Relaxed structures: amorphous Ta0.8Ba0.2O2.2 on GaN

The learned potential PET-MAD made the insulator by melting and quenching. DFT then relaxed each cell, the stacks only partly.

A periodic stack with two interfaces, and hydrogen caps where the channel is cut (Ba6Ga120H18N120O75Ta24), relaxed in r2SCAN:
363
Lattice="9.5674 5.5237 0 -9.5674 5.5237 0 0 0 46.802" pbc="T T T"
Ga 1.6 2.751 0.034
Ga -3.206 5.529 0.019
Ga 1.572 8.268 0.037
Ga 4.758 2.771 0.096
Ga -6.375 5.518 0.052
Ga -0.007 5.512 0.077
Ga -1.612 8.25 0.07
N 6.384 7.358 0.547
N -0.008 1.813 0.602
N -1.612 4.595 0.636
N 4.798 4.633 0.619
N 3.206 7.374 0.624
N 1.601 10.107 0.645
N 3.17 1.838 0.669
N -4.776 4.606 0.685
N 1.621 4.6 0.657
N -0.021 7.344 0.687
N -3.216 7.36 0.691
N -1.586 10.092 0.688
Ga -3.188 1.842 2.542
Ga -0.006 1.836 2.571
Ga 3.184 1.84 2.611
Ga -4.78 4.601 2.604
Ga -1.601 4.6 2.589
Ga 1.603 4.604 2.6
Ga 4.788 4.615 2.583
Ga -3.191 7.361 2.617
Ga -0.004 7.365 2.617
Ga 3.196 7.369 2.578
Ga -1.595 10.124 2.605
Ga 1.593 10.124 2.593
N 0 0 3.237
N -4.784 2.762 3.237
N -1.595 2.762 3.237
N 1.595 2.762 3.237
N 4.784 2.762 3.237
N -6.378 5.524 3.237
N -3.189 5.524 3.237
N 0 5.524 3.237
N 3.189 5.524 3.237
N 6.378 5.524 3.237
N -1.595 8.286 3.237
N 1.595 8.286 3.237
Ga 0 0 5.194
Ga -4.784 2.762 5.194
Ga -1.595 2.762 5.194
Ga 1.595 2.762 5.194
Ga 4.784 2.762 5.194
Ga -6.378 5.524 5.194
Ga -3.189 5.524 5.194
Ga 0 5.524 5.194
Ga 3.189 5.524 5.194
Ga 6.378 5.524 5.194
Ga -1.595 8.286 5.194
Ga 1.595 8.286 5.194
N -3.189 1.841 5.835
N 0 1.841 5.835
N 3.189 1.841 5.835
N -7.973 4.603 5.835
N -4.784 4.603 5.835
N -1.595 4.603 5.835
N 1.595 4.603 5.835
N 4.784 4.603 5.835
N 7.973 4.603 5.835
N -3.189 7.365 5.835
N 0 7.365 5.835
N 3.189 7.365 5.835
Ga -3.189 1.841 7.792
Ga 0 1.841 7.792
Ga 3.189 1.841 7.792
Ga -7.973 4.603 7.792
Ga -4.784 4.603 7.792
Ga -1.595 4.603 7.792
Ga 1.595 4.603 7.792
Ga 4.784 4.603 7.792
Ga 7.973 4.603 7.792
Ga -3.189 7.365 7.792
Ga 0 7.365 7.792
Ga 3.189 7.365 7.792
N 0 0 8.432
N -4.784 2.762 8.432
N -1.595 2.762 8.432
N 1.595 2.762 8.432
N 4.784 2.762 8.432
N -6.378 5.524 8.432
N -3.189 5.524 8.432
N 0 5.524 8.432
N 3.189 5.524 8.432
N 6.378 5.524 8.432
N -1.595 8.286 8.432
N 1.595 8.286 8.432
Ga 0 0 10.389
Ga -4.784 2.762 10.389
Ga -1.595 2.762 10.389
Ga 1.595 2.762 10.389
Ga 4.784 2.762 10.389
Ga -6.378 5.524 10.389
Ga -3.189 5.524 10.389
Ga 0 5.524 10.389
Ga 3.189 5.524 10.389
Ga 6.378 5.524 10.389
Ga -1.595 8.286 10.389
Ga 1.595 8.286 10.389
N -3.189 1.841 11.029
N 0 1.841 11.029
N 3.189 1.841 11.029
N -7.973 4.603 11.029
N -4.784 4.603 11.029
N -1.595 4.603 11.029
N 1.595 4.603 11.029
N 4.784 4.603 11.029
N 7.973 4.603 11.029
N -3.189 7.365 11.029
N 0 7.365 11.029
N 3.189 7.365 11.029
H -3.189 1.841 12.049
H 0 1.841 12.049
H 3.189 1.841 12.049
H -7.973 4.603 12.049
H -1.595 4.603 12.049
H 4.784 4.603 12.049
H -3.189 7.365 12.049
H 0 7.365 12.049
H 3.189 7.365 12.049
H -3.189 1.841 16.009
H 0 1.841 16.009
H 3.189 1.841 16.009
H -7.973 4.603 16.009
H -1.595 4.603 16.009
H 4.784 4.603 16.009
H -3.189 7.365 16.009
H 0 7.365 16.009
H 3.189 7.365 16.009
N -3.189 1.841 17.029
N 0 1.841 17.029
N 3.189 1.841 17.029
N -7.973 4.603 17.029
N -4.784 4.603 17.029
N -1.595 4.603 17.029
N 1.595 4.603 17.029
N 4.784 4.603 17.029
N 7.973 4.603 17.029
N -3.189 7.365 17.029
N 0 7.365 17.029
N 3.189 7.365 17.029
Ga 0 0 17.669
Ga -4.784 2.762 17.669
Ga -1.595 2.762 17.669
Ga 1.595 2.762 17.669
Ga 4.784 2.762 17.669
Ga -6.378 5.524 17.669
Ga -3.189 5.524 17.669
Ga 0 5.524 17.669
Ga 3.189 5.524 17.669
Ga 6.378 5.524 17.669
Ga -1.595 8.286 17.669
Ga 1.595 8.286 17.669
N 0 0 19.626
N -4.784 2.762 19.626
N -1.595 2.762 19.626
N 1.595 2.762 19.626
N 4.784 2.762 19.626
N -6.378 5.524 19.626
N -3.189 5.524 19.626
N 0 5.524 19.626
N 3.189 5.524 19.626
N 6.378 5.524 19.626
N -1.595 8.286 19.626
N 1.595 8.286 19.626
Ga -3.189 1.841 20.266
Ga 0 1.841 20.266
Ga 3.189 1.841 20.266
Ga -7.973 4.603 20.266
Ga -4.784 4.603 20.266
Ga -1.595 4.603 20.266
Ga 1.595 4.603 20.266
Ga 4.784 4.603 20.266
Ga 7.973 4.603 20.266
Ga -3.189 7.365 20.266
Ga 0 7.365 20.266
Ga 3.189 7.365 20.266
N -3.189 1.841 22.223
N 0 1.841 22.223
N 3.189 1.841 22.223
N -7.973 4.603 22.223
N -4.784 4.603 22.223
N -1.595 4.603 22.223
N 1.595 4.603 22.223
N 4.784 4.603 22.223
N 7.973 4.603 22.223
N -3.189 7.365 22.223
N 0 7.365 22.223
N 3.189 7.365 22.223
Ga 0 0 22.863
Ga -4.784 2.762 22.863
Ga -1.595 2.762 22.863
Ga 1.595 2.762 22.863
Ga 4.784 2.762 22.863
Ga -6.378 5.524 22.863
Ga -3.189 5.524 22.863
Ga 0 5.524 22.863
Ga 3.189 5.524 22.863
Ga 6.378 5.524 22.863
Ga -1.595 8.286 22.863
Ga 1.595 8.286 22.863
N 0 0 24.82
N -4.784 2.762 24.82
N -1.595 2.762 24.82
N 1.595 2.762 24.82
N 4.784 2.762 24.82
N -6.378 5.524 24.82
N -3.189 5.524 24.82
N 0 5.524 24.82
N 3.189 5.524 24.82
N 6.378 5.524 24.82
N -1.595 8.286 24.82
N 1.595 8.286 24.82
Ga -3.185 1.843 25.444
Ga -0.002 1.839 25.446
Ga -4.784 4.607 25.442
Ga -1.594 4.605 25.484
Ga 1.591 4.606 25.469
Ga 4.788 4.601 25.45
Ga -6.374 7.366 25.482
Ga -3.191 7.371 25.46
Ga -0.001 7.369 25.459
Ga 3.187 7.37 25.483
Ga -1.592 10.126 25.483
Ga 1.594 10.125 25.457
N -0.003 1.836 27.369
N -3.172 1.856 27.369
N -4.782 4.619 27.367
N 1.59 4.615 27.421
N 4.8 4.605 27.376
N -3.198 7.383 27.396
N -0.006 7.383 27.39
N 1.597 10.124 27.392
N -1.596 4.616 27.471
N -6.367 7.366 27.462
N 3.191 7.386 27.472
N -1.586 10.129 27.461
Ga 0.022 0.012 28.041
Ga -4.747 2.789 28.002
Ga -1.576 2.752 28.028
Ga 1.581 2.764 28.026
Ga -6.377 5.502 28.03
Ga -3.212 5.549 28.026
Ga 3.206 5.516 28.03
Ga 6.373 5.546 28.021
Ga 4.794 2.789 28.068
Ga 0.011 5.553 28.071
Ga -1.602 8.273 28.059
Ga 1.568 8.297 28.062
O 1.337 2.635 29.818
O -4.348 3.018 29.806
O 3.406 5.335 29.821
O 6.241 5.779 29.84
O -1.504 2.506 29.889
O 4.968 2.94 29.933
O -6.374 5.104 29.857
O -9.28 5.593 29.875
O -3.544 5.758 29.852
O 0.026 5.874 29.873
O -1.709 8.03 29.9
O 1.269 8.416 29.918
Ta -3.074 1.798 31.029
Ta 0.168 2.02 31.122
Ta -4.766 4.622 31.088
Ta 0.044 7.235 31.141
Ta -3.194 7.456 31.134
Ta 1.499 10.15 31.12
Ta 4.487 4.623 31.156
O -1.564 1.278 32.031
O 5.156 6.264 31.975
O 1.248 0.725 32.084
O -3.692 3.383 32.101
O 6.011 3.529 32.082
O -6.384 4.104 32.06
O -4.351 6.194 32.098
O -1.62 6.983 32.147
O 0.295 9.084 32.1
O 0.417 3.469 32.215
O 1.214 6.388 32.318
O 3.196 4.368 32.381
Ta 1.281 4.722 33.512
Ba 3.799 7.589 33.673
Ba 7.572 4.655 33.949
O -0.262 5.039 34.318
O 1.89 3.194 34.598
O 5.995 6.435 34.623
O 2.288 5.884 34.844
O -3.443 8.398 35.564
Ba -2.202 5.836 35.652
O -2.971 3.403 35.956
Ta 6.204 7.215 36.28
Ta 2.066 3.102 36.443
O 4.2 7.309 36.421
O 3.813 4.271 36.507
O 7.805 6.059 36.643
Ta 2.62 6.15 36.734
O 0.539 2.058 36.88
O -6.179 7.432 37.025
O 1.514 7.491 37.119
Ta -4.393 8.429 37.095
O 1.451 4.655 37.396
O 0.891 10.446 37.548
O -4.05 6.496 37.637
Ta -0.288 0.661 37.894
O -1.362 5.831 38.183
O -2.566 8.3 38.188
Ba -6.488 3.876 38.318
O 6.063 7.114 38.303
O 5.346 4.393 38.537
O 3.221 6.202 38.798
Ta -2.818 6.286 39.133
O 0.213 1.655 39.49
O -4.082 4.756 39.52
O 8.261 5.087 39.544
Ta 4.924 6.342 39.51
Ta -2.75 9.416 39.767
Ba 0.711 5.786 39.92
O 1.494 8.425 40.211
O -2.664 7.688 40.55
O -1.88 5.075 40.65
O 4.776 7.857 40.597
O -2.103 2.149 40.799
O 5.64 5.105 40.823
Ta -3.149 3.702 40.877
Ta -0.427 1.079 41.204
O -8.58 5.356 41.454
Ta 1.545 9.066 41.901
O 0.154 2.393 42.407
O 8.016 5.606 42.461
O 2.287 7.228 42.505
O -6.326 4.19 42.574
O -3.575 3.812 42.664
O 0.885 4.966 42.777
O -0.098 8.767 42.801
O -4.554 6.401 42.859
O -2.982 8.913 42.926
Ba 5.405 6.614 43.178
Ta -5.035 4.734 43.847
Ta -1.417 9.838 43.882
Ta 0.194 3.54 43.957
Ta 1.646 6.353 44.029
Ta -3.582 7.522 44.017
O -1.336 2.998 44.897
O -4.78 3.103 44.926
O 6.739 5.293 44.939
O 3.151 5.663 44.89
O 1.537 2.856 44.974
O 0.157 5.344 45.04
O -6.24 5.48 45.044
O -3.393 5.72 44.983
O -1.839 8.133 45.02
O -0.121 10.577 45.019
O 4.731 2.806 45.055
O 1.37 7.87 45.067
Ga -1.587 2.769 46.729
Ga 6.438 5.484 46.746
Ga -4.789 2.805 46.752
Ga 3.205 5.534 46.795
Ga 0 10.996 46.797

A periodic stack with two interfaces, and hydrogen caps where the channel is cut (Ba6Ga120H18N120O75Ta24), relaxed in r2SCAN:
363
Lattice="9.5674 5.5237 0 -9.5674 5.5237 0 0 0 46.7973" pbc="T T T"
Ga -1.628 2.779 0.006
Ga 1.585 8.278 0.02
Ga 4.781 8.284 0.016
Ga -0.036 11.004 0.025
Ga 1.558 2.786 0.132
Ga -6.391 5.57 0.088
Ga -4.78 8.268 0.105
N -0.039 1.82 0.622
N -4.79 4.621 0.642
N -1.602 4.62 0.642
N 1.568 4.651 0.607
N 6.357 7.343 0.618
N -0.018 7.357 0.564
N 3.184 7.363 0.65
N 3.173 1.859 0.711
N -7.974 4.608 0.652
N 4.787 4.587 0.662
N -3.195 7.344 0.673
N -1.628 10.097 0.673
Ga -0.005 7.357 2.549
Ga -0.013 1.835 2.591
Ga 3.191 1.843 2.638
Ga -4.777 4.607 2.594
Ga -1.59 4.612 2.574
Ga 1.586 4.625 2.57
Ga 4.787 4.606 2.598
Ga -3.185 7.36 2.606
Ga 3.189 7.365 2.591
Ga 6.375 7.359 2.579
Ga -1.605 10.12 2.597
Ga 1.592 10.125 2.6
N 0 0 3.237
N -4.784 2.762 3.237
N -1.595 2.762 3.237
N 1.595 2.762 3.237
N 4.784 2.762 3.237
N -6.378 5.524 3.237
N -3.189 5.524 3.237
N 0 5.524 3.237
N 3.189 5.524 3.237
N 6.378 5.524 3.237
N -1.595 8.286 3.237
N 1.595 8.286 3.237
Ga 0 0 5.194
Ga -4.784 2.762 5.194
Ga -1.595 2.762 5.194
Ga 1.595 2.762 5.194
Ga 4.784 2.762 5.194
Ga -6.378 5.524 5.194
Ga -3.189 5.524 5.194
Ga 0 5.524 5.194
Ga 3.189 5.524 5.194
Ga 6.378 5.524 5.194
Ga -1.595 8.286 5.194
Ga 1.595 8.286 5.194
N -3.189 1.841 5.835
N 0 1.841 5.835
N 3.189 1.841 5.835
N -7.973 4.603 5.835
N -4.784 4.603 5.835
N -1.595 4.603 5.835
N 1.595 4.603 5.835
N 4.784 4.603 5.835
N 7.973 4.603 5.835
N -3.189 7.365 5.835
N 0 7.365 5.835
N 3.189 7.365 5.835
Ga -3.189 1.841 7.791
Ga 0 1.841 7.791
Ga 3.189 1.841 7.791
Ga -7.973 4.603 7.791
Ga -4.784 4.603 7.791
Ga -1.595 4.603 7.791
Ga 1.595 4.603 7.791
Ga 4.784 4.603 7.791
Ga 7.973 4.603 7.791
Ga -3.189 7.365 7.791
Ga 0 7.365 7.791
Ga 3.189 7.365 7.791
N 0 0 8.432
N -4.784 2.762 8.432
N -1.595 2.762 8.432
N 1.595 2.762 8.432
N 4.784 2.762 8.432
N -6.378 5.524 8.432
N -3.189 5.524 8.432
N 0 5.524 8.432
N 3.189 5.524 8.432
N 6.378 5.524 8.432
N -1.595 8.286 8.432
N 1.595 8.286 8.432
Ga 0 0 10.389
Ga -4.784 2.762 10.389
Ga -1.595 2.762 10.389
Ga 1.595 2.762 10.389
Ga 4.784 2.762 10.389
Ga -6.378 5.524 10.389
Ga -3.189 5.524 10.389
Ga 0 5.524 10.389
Ga 3.189 5.524 10.389
Ga 6.378 5.524 10.389
Ga -1.595 8.286 10.389
Ga 1.595 8.286 10.389
N -3.189 1.841 11.029
N 0 1.841 11.029
N 3.189 1.841 11.029
N -7.973 4.603 11.029
N -4.784 4.603 11.029
N -1.595 4.603 11.029
N 1.595 4.603 11.029
N 4.784 4.603 11.029
N 7.973 4.603 11.029
N -3.189 7.365 11.029
N 0 7.365 11.029
N 3.189 7.365 11.029
H -3.189 1.841 12.049
H 0 1.841 12.049
H 3.189 1.841 12.049
H -7.973 4.603 12.049
H -1.595 4.603 12.049
H 4.784 4.603 12.049
H -3.189 7.365 12.049
H 0 7.365 12.049
H 3.189 7.365 12.049
H -3.189 1.841 16.009
H 0 1.841 16.009
H 3.189 1.841 16.009
H -7.973 4.603 16.009
H -1.595 4.603 16.009
H 4.784 4.603 16.009
H -3.189 7.365 16.009
H 0 7.365 16.009
H 3.189 7.365 16.009
N -3.189 1.841 17.029
N 0 1.841 17.029
N 3.189 1.841 17.029
N -7.973 4.603 17.029
N -4.784 4.603 17.029
N -1.595 4.603 17.029
N 1.595 4.603 17.029
N 4.784 4.603 17.029
N 7.973 4.603 17.029
N -3.189 7.365 17.029
N 0 7.365 17.029
N 3.189 7.365 17.029
Ga 0 0 17.669
Ga -4.784 2.762 17.669
Ga -1.595 2.762 17.669
Ga 1.595 2.762 17.669
Ga 4.784 2.762 17.669
Ga -6.378 5.524 17.669
Ga -3.189 5.524 17.669
Ga 0 5.524 17.669
Ga 3.189 5.524 17.669
Ga 6.378 5.524 17.669
Ga -1.595 8.286 17.669
Ga 1.595 8.286 17.669
N 0 0 19.626
N -4.784 2.762 19.626
N -1.595 2.762 19.626
N 1.595 2.762 19.626
N 4.784 2.762 19.626
N -6.378 5.524 19.626
N -3.189 5.524 19.626
N 0 5.524 19.626
N 3.189 5.524 19.626
N 6.378 5.524 19.626
N -1.595 8.286 19.626
N 1.595 8.286 19.626
Ga -3.189 1.841 20.266
Ga 0 1.841 20.266
Ga 3.189 1.841 20.266
Ga -7.973 4.603 20.266
Ga -4.784 4.603 20.266
Ga -1.595 4.603 20.266
Ga 1.595 4.603 20.266
Ga 4.784 4.603 20.266
Ga 7.973 4.603 20.266
Ga -3.189 7.365 20.266
Ga 0 7.365 20.266
Ga 3.189 7.365 20.266
N -3.189 1.841 22.223
N 0 1.841 22.223
N 3.189 1.841 22.223
N -7.973 4.603 22.223
N -4.784 4.603 22.223
N -1.595 4.603 22.223
N 1.595 4.603 22.223
N 4.784 4.603 22.223
N 7.973 4.603 22.223
N -3.189 7.365 22.223
N 0 7.365 22.223
N 3.189 7.365 22.223
Ga 0 0 22.863
Ga -4.784 2.762 22.863
Ga -1.595 2.762 22.863
Ga 1.595 2.762 22.863
Ga 4.784 2.762 22.863
Ga -6.378 5.524 22.863
Ga -3.189 5.524 22.863
Ga 0 5.524 22.863
Ga 3.189 5.524 22.863
Ga 6.378 5.524 22.863
Ga -1.595 8.286 22.863
Ga 1.595 8.286 22.863
N 0 0 24.82
N -4.784 2.762 24.82
N -1.595 2.762 24.82
N 1.595 2.762 24.82
N 4.784 2.762 24.82
N -6.378 5.524 24.82
N -3.189 5.524 24.82
N 0 5.524 24.82
N 3.189 5.524 24.82
N 6.378 5.524 24.82
N -1.595 8.286 24.82
N 1.595 8.286 24.82
Ga -3.186 1.84 25.436
Ga 4.802 4.595 25.435
Ga -0.01 7.377 25.443
Ga 3.186 7.384 25.429
Ga 0.007 1.836 25.468
Ga -7.966 4.615 25.457
Ga -4.785 4.609 25.457
Ga -1.607 4.598 25.477
Ga 1.575 4.589 25.452
Ga -6.373 7.357 25.517
Ga -3.182 7.359 25.512
Ga -1.584 10.124 25.497
N 6.386 7.355 27.344
N 0.044 1.833 27.395
N -7.935 4.622 27.371
N -4.776 4.588 27.368
N -1.601 4.576 27.432
N 4.793 4.614 27.399
N -0.023 7.398 27.357
N 3.171 7.37 27.409
N 1.577 4.595 27.459
N -3.173 7.346 27.496
N -6.347 7.351 27.506
N -1.578 10.125 27.468
Ga 3.188 5.524 27.766
Ga -1.577 2.718 28.002
Ga -4.755 2.752 27.993
Ga -0.042 5.558 28.009
Ga 1.565 8.318 27.985
Ga 1.601 2.729 28.139
Ga 4.802 2.777 28.133
Ga -9.518 5.527 28.076
Ga -6.337 5.47 28.109
Ga -3.203 5.473 28.118
Ga 6.389 5.565 28.05
Ga -1.58 8.282 28.132
O -0.269 6.036 29.734
O -1.557 2.279 29.756
O 4.892 8.13 29.788
O 1.288 8.472 29.778
O 5.029 3.175 29.894
O -6.24 5.033 29.93
O -3.506 5.152 29.895
O -9.141 5.501 29.864
O 6.406 5.57 29.889
O 1.652 2.78 29.955
O -1.616 8.389 30.093
Ta 6.451 3.739 31.002
Ta -4.586 4.087 30.994
Ta 0.145 7.332 30.992
Ta -7.927 4.682 31.076
Ta -2.345 1.418 31.208
O 1.775 6.516 31.524
Ta 0.921 2.511 31.656
O -0.191 4.089 31.65
O 3.201 8.98 31.835
O -3.389 2.765 31.973
O -7.773 6.253 32.059
O 0.445 9.07 32.084
O -0.748 1.633 32.236
O 7.141 5.213 32.158
O -3.512 8.431 32.535
O -4.199 5.172 32.622
O -0.629 6.648 32.632
O 1.793 3.472 33.013
O 4.4 6.295 32.976
Ta 2.919 7.263 32.974
Ta 0.366 5.028 33.23
O 1.842 6.031 34.065
Ba -1.415 8.844 34.221
Ta -4.321 5.666 34.413
O 2.973 8.487 34.427
O -0.662 4.346 34.499
O -6.029 6.392 34.567
Ba 3.922 4.3 34.758
Ba -1.754 2.027 34.923
O -3.127 6.875 34.938
O 0.487 0.508 35.05
O -4.175 4.082 35.559
Ta -7.515 6.249 35.875
O 7.048 5.06 35.961
O 2.196 2.723 36.105
O 4.05 6.747 36.12
Ta 3.833 8.628 36.158
O -7.034 4.479 36.458
O -5.425 6.985 37.31
O -1.272 2.002 37.448
O 3.74 4.381 37.687
O 1.553 1.005 37.81
Ta 7.007 5.003 37.817
O 1.725 6.24 37.765
Ta 2.952 2.71 37.92
O -1.182 5.344 37.859
O 3.942 8.306 38.082
O -2.942 8.825 38.2
Ta 3.648 6.355 38.263
O 5.646 6.094 38.525
Ta -0.11 1.466 38.702
O 1.048 3.339 38.713
Ta 0.42 5.198 38.663
O 8.688 5.243 38.741
Ba -3.315 6.414 38.665
O 3.542 2.364 39.886
O 3.291 6.415 40.022
O -5.433 5.206 40.236
O -0.969 2.158 40.348
O 0.159 5.803 40.335
O 1.26 0.943 40.482
Ba -4.419 2.689 40.839
Ta -6.365 6.497 41.025
Ta 0.007 1.721 41.898
Ba 1.109 6.711 42.507
O 3.105 9.114 42.463
O -2.968 3.917 42.591
O 8.403 6.046 42.649
O 4.89 6.283 42.566
O -5.017 6.8 42.648
O 1.893 1.313 42.721
O -0.184 3.401 42.719
O -1.916 6.365 42.737
O -0.299 8.902 42.758
O 3.425 3.753 43.013
O -3.244 9.123 42.99
Ta -1.641 4.339 43.731
Ta 4.852 4.972 43.728
Ta -3.208 7.215 43.669
Ta -1.37 9.903 43.745
Ta 3.087 2.195 43.976
Ta -6.381 3.859 44.23
O -0.247 5.449 44.792
O 6.418 5.292 44.927
O -3.13 5.688 44.916
O -1.938 8.241 44.934
O -4.921 3.037 44.987
O -1.822 3.017 45.016
O 3.592 5.564 45.008
O -6.427 5.677 44.961
O -4.815 8.033 45.031
O 1.802 8.382 44.961
O 1.785 2.742 45.124
O -0.226 10.576 45.061
Ga -0.04 5.515 46.606
Ga -3.191 5.524 46.786
Ga 3.205 5.523 46.792
Ga 6.376 5.497 46.77
Ga -1.633 8.271 46.78
